Relaxed surfaces of ScMoC2 (P63/mmc)

Miller indices refer to the conventional cell with roughly a = 3.1 Å, c = 10.5 Å. A slab's termination, or an adsorbate's site, needn't be the most stable one. Unless it was free, the lattice is the bulk crystal's, which may come from another functional.

A (10-10) slab (16 C, 8 Mo and 8 Sc atoms), relaxed in r2SCAN:
32
Lattice="3.1253 0 0 0 10.4791 0 0 0 26.6287" pbc="T T F"
Mo 1.563 2.62 7.796
C 0 1.281 8.331
C 0 3.959 8.331
Sc 1.563 5.326 9.234
Sc 1.563 10.393 9.234
C 0 7.077 10.063
C 0 8.641 10.063
Mo 0 2.62 10.154
C 1.563 1.347 11.007
C 1.563 3.892 11.007
Mo 1.563 7.859 11.269
Sc 0 5.254 11.975
Sc 0 10.465 11.975
Mo 1.563 2.62 12.826
C 1.563 6.576 12.917
C 1.563 9.142 12.917
C 0 1.337 13.712
C 0 3.903 13.712
Mo 0 7.859 13.803
Sc 1.563 0.014 14.654
Sc 1.563 5.225 14.654
Mo 0 2.62 15.36
C 0 6.587 15.622
C 0 9.132 15.622
Mo 1.563 7.859 16.474
C 1.563 1.838 16.565
C 1.563 3.402 16.565
Sc 0 0.086 17.394
Sc 0 5.153 17.394
C 1.563 6.52 18.297
C 1.563 9.198 18.297
Mo 0 7.859 18.833

A (10-12) slab (40 C, 20 Mo and 20 Sc atoms), relaxed in r2SCAN with the first 30 atoms held:
80
Lattice="6.2507 0 0 0 11.7947 0 0 0 26.9236" pbc="T T F"
Sc 0 2.171 11.305
Sc 3.125 2.171 11.305
Sc 1.563 8.068 11.305
Sc 4.688 8.068 11.305
C 0 6.399 11.458
C 3.125 6.399 11.458
Mo 1.563 4.912 11.706
Mo 4.688 4.912 11.706
C 0 0.087 12.259
C 3.125 0.087 12.259
C 1.563 3.012 12.755
C 4.688 3.012 12.755
Mo 0 9.982 13.309
Mo 3.125 9.982 13.309
C 1.563 8.495 13.556
C 4.688 8.495 13.556
Sc 1.563 0.928 13.709
Sc 4.688 0.928 13.709
Sc 0 6.826 13.709
Sc 3.125 6.826 13.709
C 1.563 5.156 13.863
C 4.688 5.156 13.863
Mo 0 3.67 14.11
Mo 3.125 3.67 14.11
C 1.563 10.64 14.664
C 4.688 10.64 14.664
C 0 1.77 15.16
C 3.125 1.77 15.16
Mo 1.563 8.739 15.713
Mo 4.688 8.739 15.713
C 6.25 2.291 7.592
C 1.56 6.025 8.257
C 4.691 6.026 8.259
Mo 6.25 0.77 8.627
C 1.61 10.859 8.595
C 4.639 10.86 8.596
Mo 3.123 0.37 8.699
C 1.56 7.418 8.706
C 4.69 7.416 8.712
Sc 1.476 3.507 8.827
Sc 4.774 3.505 8.83
Sc 3.124 9.202 8.788
Sc 0 9.301 8.792
Mo 0.001 6.146 9.469
Mo 3.124 6.1 9.461
C 1.563 1.376 9.856
C 4.688 1.375 9.857
C 3.126 4.173 10.249
C 0 4.177 10.29
Mo 1.606 11.193 10.893
Mo 4.643 11.193 10.893
C 0 9.708 11.051
C 3.126 9.655 11.058
C 3.144 7.208 15.93
C 6.232 7.209 15.928
Sc 1.562 5.481 16.037
Sc 4.689 5.535 16.072
Sc 3.13 11.462 16.091
Sc 6.246 11.463 16.091
C 3.142 3.938 16.32
C 6.236 3.93 16.316
Mo 1.57 2.438 16.529
Mo 4.682 2.44 16.528
C 0.033 9.455 17.121
C 3.092 9.456 17.123
C 4.69 0.413 17.636
C 1.562 0.469 17.586
Mo 0.158 7.423 17.894
Mo 2.967 7.424 17.895
C 1.562 6.053 18.368
Sc 1.561 10.181 18.446
Sc 4.689 9.918 18.494
Sc 0.01 4.356 18.559
Sc 3.115 4.359 18.564
C 4.689 6.221 18.6
Mo 3.144 1.338 18.705
Mo 6.232 1.334 18.707
C 1.563 2.756 18.774
C 4.687 2.77 18.785
C 4.688 7.59 18.967

A (10-11) slab (32 C, 16 Mo and 16 Sc atoms), relaxed in r2SCAN:
64
Lattice="3.1253 0 0 0 21.646 0 0 0 25.3825" pbc="T T F"
Sc 0 5.278 7.736
Mo 0 12.858 7.811
C 1.563 11.424 8.047
Mo 1.563 2.443 8.054
C 0 1.012 8.232
Sc 0 9.931 8.65
C 1.563 14.007 8.609
C 0 17.932 8.744
C 1.563 6.555 8.813
Sc 1.563 21.127 8.762
C 0 3.494 9.012
C 1.563 8.086 9.112
C 0 19.325 9.119
Sc 0 15.241 9.774
Mo 1.563 18.079 9.977
Mo 1.563 12.35 10.125
Mo 0 7.112 10.184
Sc 1.563 4.441 10.345
Mo 0 1.709 10.401
C 0 10.934 10.694
C 1.563 0.273 10.877
C 1.563 16.338 11.092
C 0 13.401 11.22
Sc 1.563 9.44 11.362
Sc 0 20.36 11.401
C 0 5.481 11.545
C 1.563 2.611 11.652
C 1.563 18.784 11.918
C 0 7.942 12.036
Mo 0 17.274 12.365
Sc 1.563 14.535 12.453
Mo 1.563 6.494 12.65
Mo 0 11.768 12.732
Sc 0 3.727 12.93
Mo 1.563 0.987 13.018
C 1.563 10.32 13.346
C 0 21.124 13.465
C 0 15.65 13.731
C 1.563 12.781 13.837
Sc 0 8.821 14.021
Sc 1.563 19.548 13.982
C 1.563 4.861 14.162
C 0 1.924 14.29
C 0 17.989 14.505
C 1.563 7.327 14.688
Sc 0 13.82 15.038
Mo 1.563 16.553 14.982
Mo 1.563 11.15 15.199
Mo 0 5.911 15.258
Mo 0 0.182 15.405
Sc 1.563 3.021 15.608
C 0 10.176 16.271
C 1.563 20.583 16.264
C 1.563 14.768 16.371
C 1.563 0.33 16.639
C 0 11.706 16.57
Sc 0 18.78 16.62
Sc 1.563 8.331 16.733
C 0 4.254 16.774
C 1.563 17.25 17.15
C 0 6.837 17.336
Mo 0 15.819 17.329
Mo 1.563 5.404 17.572
Sc 1.563 12.983 17.647

A (10-13) slab (40 C, 20 Mo and 20 Sc atoms), relaxed in r2SCAN with the first 30 atoms held:
80
Lattice="6.2507 0 0 1.5627 13.2569 0 0 0 25.5975" pbc="T T F"
Sc 3.125 0.826 11.168
Sc 6.251 0.826 11.168
C 1.563 11.861 11.729
C 4.688 11.861 11.729
Mo 1.563 3.45 12.06
Mo 4.688 3.45 12.06
C 3.125 4.956 12.086
C 6.251 4.956 12.086
Sc 1.563 6.626 12.238
Sc 4.688 6.626 12.238
C 3.125 8.295 12.39
C 6.251 8.295 12.39
Mo 1.563 9.802 12.416
Mo 4.688 9.802 12.416
C 1.563 1.39 12.747
C 4.688 1.39 12.747
Sc 3.125 12.425 13.308
Sc 6.251 12.425 13.308
C 3.125 10.203 13.869
C 6.251 10.203 13.869
Mo 3.125 1.792 14.199
Mo 6.251 1.792 14.199
C 1.563 3.298 14.225
C 4.688 3.298 14.225
Sc 3.125 4.968 14.377
Sc 6.251 4.968 14.377
C 1.563 6.637 14.53
C 4.688 6.637 14.53
Mo 3.125 8.144 14.556
Mo 6.251 8.144 14.556
C 6.254 1.496 7.504
C 3.126 7.941 7.816
C 6.253 7.97 7.811
Sc 4.691 9.827 7.942
Sc 1.561 9.9 7.948
Mo 1.555 6.701 8.018
Mo 4.697 6.688 8.025
C 3.169 11.454 7.964
C 6.209 11.456 7.965
Mo 4.689 12.782 8.304
Mo 1.563 13.089 8.271
C 1.56 4.777 8.426
C 4.685 4.764 8.413
Sc 1.475 2.516 8.929
Sc 4.777 2.515 8.928
C 1.574 0.244 9.601
C 4.677 0.244 9.6
Mo 3.13 4.995 9.937
Mo 6.247 5.047 9.971
C 1.561 6.632 10.028
C 4.692 6.637 10.028
Sc 3.12 8.281 10.162
Sc 6.257 8.287 10.173
C 1.564 9.932 10.205
C 4.688 9.886 10.209
Mo 3.162 11.425 10.285
Mo 6.215 11.423 10.285
C 3.126 3.01 10.481
C 6.251 2.995 10.519
C 1.567 12.979 14.84
C 4.684 12.979 14.843
Sc 1.572 10.784 15.385
Sc 4.679 10.784 15.387
C 1.521 8.642 16.096
C 4.73 8.641 16.096
Mo 1.561 0.024 16.271
Mo 4.692 0.049 16.259
C 3.127 1.589 16.503
C 6.248 1.582 16.539
Mo 1.394 6.493 16.526
Mo 4.856 6.493 16.527
Sc 1.549 3.214 16.551
Sc 4.701 3.219 16.553
C 6.251 5.023 16.7
C 3.125 5.167 16.963
C 6.254 11.526 17.025
C 3.123 11.518 17.064
Sc 3.125 8.889 17.463
Sc 6.252 9.246 17.478
C 3.125 6.447 17.582

A (11-28) slab (44 C, 22 Mo and 22 Sc atoms), relaxed in r2SCAN:
88
Lattice="5.4133 0 0 0 16.3125 0 0 0 25.0965" pbc="T T F"
C 0.964 1.077 7.453
Sc 0.091 3.49 7.53
C 4.727 5.582 7.529
C 4.449 9.233 7.453
Sc 5.323 11.646 7.53
C 0.686 13.738 7.529
Mo 3.783 7.5 7.723
Mo 1.631 15.656 7.723
C 1.952 7.915 8.348
C 3.461 16.071 8.348
C 1.841 4.246 8.509
C 3.572 12.402 8.509
Sc 2.645 2.146 8.559
Mo 0.899 6.191 8.648
Sc 2.769 10.302 8.559
Mo 4.514 14.347 8.648
C 4.487 3.027 9.433
C 0.926 11.183 9.433
Sc 5.358 0.974 9.549
Mo 3.606 4.988 9.523
Sc 0.055 9.13 9.549
Mo 1.807 13.144 9.523
C 4.567 7.044 9.556
C 0.846 15.2 9.556
Mo 0.879 3.836 10.514
C 1.813 5.782 10.497
Mo 4.535 11.992 10.514
C 3.6 13.939 10.497
C 1.775 1.858 10.577
Sc 2.748 7.92 10.602
C 3.639 10.014 10.577
Sc 2.666 16.076 10.602
C 4.479 4.614 11.434
C 0.935 12.77 11.434
Mo 3.592 2.659 11.492
Mo 1.821 10.816 11.492
C 4.484 0.676 11.622
Sc 0.02 6.74 11.587
C 0.929 8.833 11.622
Sc 5.394 14.897 11.587
Mo 0.869 1.456 12.548
C 1.786 3.421 12.456
Sc 2.707 5.534 12.548
Mo 4.544 9.612 12.548
C 3.627 11.578 12.456
Sc 2.707 13.69 12.548
C 3.627 7.647 12.64
C 1.786 15.803 12.64
C 4.484 2.236 13.474
Sc 5.394 4.328 13.51
C 0.929 10.392 13.474
Sc 0.02 12.484 13.51
Mo 3.592 0.253 13.604
Mo 1.821 8.409 13.604
C 0.935 6.455 13.662
C 4.479 14.611 13.662
C 1.775 1.054 14.519
Sc 2.666 3.148 14.494
C 3.639 9.211 14.519
Sc 2.748 11.304 14.494
C 3.6 5.286 14.599
Mo 4.535 7.232 14.583
C 1.813 13.442 14.599
Mo 0.879 15.389 14.583
Sc 5.358 1.938 15.547
C 0.846 4.025 15.541
Sc 0.055 10.095 15.547
C 4.567 12.181 15.541
Mo 1.807 6.081 15.574
Mo 3.606 14.237 15.574
C 0.926 8.041 15.664
C 4.487 16.197 15.664
Mo 4.514 4.878 16.449
Mo 0.899 13.034 16.449
Sc 2.645 0.766 16.537
Sc 2.769 8.922 16.537
C 3.572 6.822 16.587
C 1.841 14.978 16.587
C 3.461 3.153 16.749
C 1.952 11.309 16.749
Mo 1.631 3.569 17.373
Mo 3.783 11.725 17.373
C 0.964 1.835 17.643
C 0.686 5.486 17.567
Sc 5.323 7.579 17.566
C 4.449 9.991 17.643
C 4.727 13.643 17.567
Sc 0.091 15.735 17.566

A (10-14) slab (24 C, 12 Mo and 12 Sc atoms), relaxed in r2SCAN:
48
Lattice="3.1253 0 0 0 15.0674 0 0 0 25.567" pbc="T T F"
C 1.563 5.393 7.658
Mo 0 4.12 7.776
C 0 1.947 7.856
Sc 0 7.341 8.064
Sc 0 14.791 8.11
C 0 12.274 8.242
C 1.563 8.933 8.328
Mo 0 10.449 8.811
Mo 1.563 2.114 9.223
C 0 3.756 9.642
C 1.563 15.053 9.581
Sc 1.563 12.826 9.996
Sc 1.563 5.384 10.052
C 0 6.955 10.288
C 1.563 10.562 10.257
Mo 1.563 8.418 10.617
Mo 0 0.25 11.163
C 1.563 1.723 11.402
C 0 13.192 11.577
Sc 0 3.383 11.881
Sc 0 10.931 11.878
C 0 8.662 12.074
C 1.563 5.001 12.247
Mo 0 6.503 12.469
Mo 1.563 13.416 13.098
C 0 14.919 13.32
C 1.563 11.257 13.493
Sc 1.563 1.469 13.686
Sc 1.563 8.989 13.689
C 1.563 6.727 13.99
C 0 3.129 14.165
Mo 1.563 4.602 14.404
Mo 0 11.501 14.95
C 0 9.357 15.31
C 1.563 12.964 15.279
Sc 0 14.535 15.515
Sc 0 7.094 15.571
C 1.563 1.096 15.925
C 0 4.866 15.986
Mo 0 2.738 16.344
Mo 1.563 9.47 16.756
C 0 10.986 17.239
C 1.563 7.645 17.325
Sc 1.563 5.128 17.457
Sc 1.563 12.578 17.503
C 1.563 2.905 17.711
Mo 1.563 0.732 17.792
C 0 14.526 17.909

A (20-23) slab (36 C, 18 Mo and 18 Sc atoms), relaxed in r2SCAN with the first 29 atoms held:
72
Lattice="3.1253 0 0 1.5627 22.4762 0 0 0 26.4676" pbc="T T F"
Mo 1.563 11.888 11.236
C 1.563 1.939 11.251
Sc 3.125 14.657 11.341
C 3.125 4.899 11.431
Mo 1.563 17.426 11.446
C 3.125 10.437 11.641
Sc 1.563 8.794 11.972
C 3.125 7.15 12.303
Mo 1.563 0.161 12.498
C 3.125 12.688 12.513
Sc 3.125 2.93 12.603
Mo 1.563 5.699 12.708
C 1.563 15.649 12.693
C 1.563 21.186 12.903
Sc 3.125 19.543 13.234
C 1.563 17.899 13.565
C 3.125 0.961 13.775
Mo 3.125 10.91 13.76
Sc 1.563 13.679 13.865
C 1.563 3.922 13.955
Mo 3.125 16.448 13.97
C 1.563 9.459 14.165
Sc 3.125 7.816 14.496
C 1.563 6.172 14.827
C 1.563 11.71 15.037
Mo 1.563 21.66 15.021
Sc 1.563 1.952 15.127
Mo 3.125 4.721 15.232
C 3.125 14.671 15.216
Mo 1.563 1.942 7.739
C 3.125 0.487 7.771
C 1.563 18.139 7.947
C 1.563 19.576 8.145
Sc 3.125 21.414 8.1
C 3.125 2.935 8.692
Sc 1.563 15.923 8.786
Mo 3.125 12.765 8.938
C 1.563 11.328 9.041
C 1.563 6.642 9.085
Mo 3.125 18.466 9.144
Sc 3.125 9.788 9.439
C 1.563 7.986 9.63
C 1.563 13.761 9.907
Mo 3.125 1.091 9.967
Sc 1.563 3.929 10.029
C 3.125 16.573 10.125
Mo 3.125 6.668 10.327
C 3.125 22.102 10.318
Sc 1.563 20.568 10.78
C 3.125 18.934 11.101
C 3.125 20.136 15.367
Sc 1.563 18.473 15.708
Mo 1.563 9.906 16.144
C 3.125 16.93 16.17
C 1.563 0.015 16.349
Sc 3.125 12.66 16.308
Mo 1.563 15.441 16.522
C 3.125 2.868 16.567
C 3.125 8.817 17.028
Sc 1.563 6.87 17.079
Mo 3.125 20.563 17.323
C 3.125 5.323 17.434
Mo 1.563 3.867 17.534
C 3.125 10.324 17.559
Sc 3.125 0.648 17.688
C 1.563 13.479 17.743
C 1.563 19.414 18.288
Sc 3.125 17.542 18.379
C 1.563 20.856 18.519
Sc 1.563 11.503 18.747
C 1.563 15.936 18.728
Mo 3.125 14.479 18.755

A (20-21) slab (32 C, 16 Mo and 16 Sc atoms), relaxed in r2SCAN with the first 28 atoms held:
64
Lattice="3.1253 0 0 1.5627 21.1323 0 0 0 27.496" pbc="T T F"
Mo 3.125 12.529 11.477
Sc 1.563 20.439 11.588
Mo 1.563 7.217 11.7
C 3.125 16.528 11.993
C 1.563 11.216 12.217
Sc 3.125 4.503 12.259
C 3.125 18.922 12.302
C 1.563 13.61 12.526
Mo 1.563 1.789 12.819
Sc 3.125 9.699 12.931
Mo 1.563 17.61 13.042
C 1.563 5.789 13.335
C 3.125 0.477 13.559
C 1.563 8.183 13.644
Sc 3.125 14.896 13.602
C 3.125 2.871 13.868
Mo 1.563 12.182 14.161
Sc 3.125 20.092 14.273
Mo 3.125 6.87 14.385
C 1.563 16.182 14.677
Sc 1.563 4.156 14.944
C 3.125 10.87 14.901
C 1.563 18.575 14.987
C 3.125 13.264 15.21
Mo 3.125 1.443 15.503
Sc 1.563 9.353 15.615
Mo 3.125 17.263 15.727
C 3.125 5.442 16.02
Mo 1.563 2.46 7.779
C 3.125 1.066 8.158
C 3.125 3.693 8.484
Sc 3.125 20.785 8.884
Mo 1.563 12.798 9.105
Sc 1.563 4.939 9.529
C 3.125 11.401 9.486
C 1.563 19.057 9.654
C 3.125 13.994 9.804
Mo 3.125 2.155 10.147
Sc 1.563 9.981 10.194
C 3.125 6.524 10.493
Mo 3.125 18.133 10.517
C 3.125 8.163 10.69
C 1.563 0.8 10.856
Sc 1.563 15.245 10.928
C 1.563 3.304 11.15
Sc 1.563 14.496 16.22
C 3.125 7.92 16.385
C 1.563 0.479 16.485
C 1.563 2.127 16.724
Mo 3.125 11.835 16.729
Mo 1.563 6.56 17.061
Sc 1.563 19.677 17.077
C 3.125 15.691 17.302
Sc 3.125 3.763 17.664
C 1.563 10.934 17.803
C 3.125 18.238 17.775
C 1.563 12.519 17.988
Mo 1.563 16.736 18.301
Sc 3.125 9.105 18.361
C 1.563 5.005 18.703
Sc 3.125 14.168 19.011
C 1.563 7.641 19.054
Mo 3.125 6.252 19.418
C 1.563 15.552 19.732
